Relaxed crystal structures

Sn5(BF4)F9 (P21/c), relaxed in r2SCAN+rVV10:
{"group": "P2_1/c", "cell": {"a": 13.453, "b": 7.546, "c": 13.801, "beta": 119.36}, "sites": [["Sn", "4e", 0.0517, 0.109, 0.3423], ["Sn", "4e", 0.1251, 0.5961, 0.5054], ["Sn", "4e", 0.2348, 0.084, 0.6811], ["Sn", "4e", 0.2982, 0.6096, 0.8183], ["Sn", "4e", 0.3791, 0.16, 0.9984], ["B", "4e", 0.4237, 0.6989, 0.1328], ["F", "4e", 0.0132, 0.1396, 0.9541], ["F", "4e", 0.078, 0.0908, 0.6834], ["F", "4e", 0.1179, 0.0162, 0.5026], ["F", "4e", 0.1452, 0.6229, 0.8242], ["F", "4e", 0.1934, 0.0307, 0.1639], ["F", "4e", 0.2017, 0.6952, 0.176], ["F", "4e", 0.2266, 0.1545, 0.0014], ["F", "4e", 0.2713, 0.1677, 0.3666], ["F", "4e", 0.3038, 0.5249, 0.3711], ["F", "4e", 0.3645, 0.6373, 0.6088], ["F", "4e", 0.3555, 0.5749, 0.0509], ["F", "4e", 0.445, 0.6388, 0.2362], ["F", "4e", 0.4741, 0.2244, 0.3688]]}

BaSnF6 (R-3), relaxed in r2SCAN+rVV10:
{"group": "R-3", "cell": {"a": 7.331, "c": 7.323}, "sites": [["Ba", "3a", 0, 0, 0], ["Sn", "3b", 0, 0, 0.5], ["F", "18f", 0.061, 0.2349, 0.6671]]}

HgSnF6 (R-3), relaxed in r2SCAN+rVV10:
{"group": "R-3", "cell": {"a": 5.139, "c": 15.221}, "sites": [["Hg", "3a", 0, 0, 0], ["Sn", "3b", 0, 0, 0.5], ["F", "18f", 0.0156, 0.3189, 0.4241]]}

CdSnF6 (R-3), relaxed in r2SCAN+rVV10:
{"group": "R-3", "cell": {"a": 5.127, "c": 14.928}, "sites": [["Cd", "3a", 0, 0, 0], ["Sn", "3b", 0, 0, 0.5], ["F", "18f", -0.0021, 0.3105, 0.5775]]}

ZnSnF6 (R-3), relaxed in r2SCAN+rVV10:
{"group": "R-3", "cell": {"a": 5.009, "c": 13.983}, "sites": [["Zn", "3a", 0, 0, 0], ["Sn", "3b", 0, 0, 0.5], ["F", "18f", 0.0032, 0.357, 0.2488]]}

MgSnF6 (R-3), relaxed in r2SCAN+rVV10:
{"group": "R-3", "cell": {"a": 5.045, "c": 13.812}, "sites": [["Mg", "3a", 0, 0, 0], ["Sn", "3b", 0, 0, 0.5], ["F", "18f", 0.0002, 0.3683, 0.7504]]}

SnF2 (P212121), relaxed in r2SCAN+rVV10:
{"group": "P2_12_12_1", "cell": {"a": 4.669, "b": 5.241, "c": 8.341}, "sites": [["Sn", "4a", 0.2229, 0.0027, 0.3785], ["F", "4a", 0.0482, 0.609, 0.4647], ["F", "4a", 0.08, 0.2325, 0.7087]]}
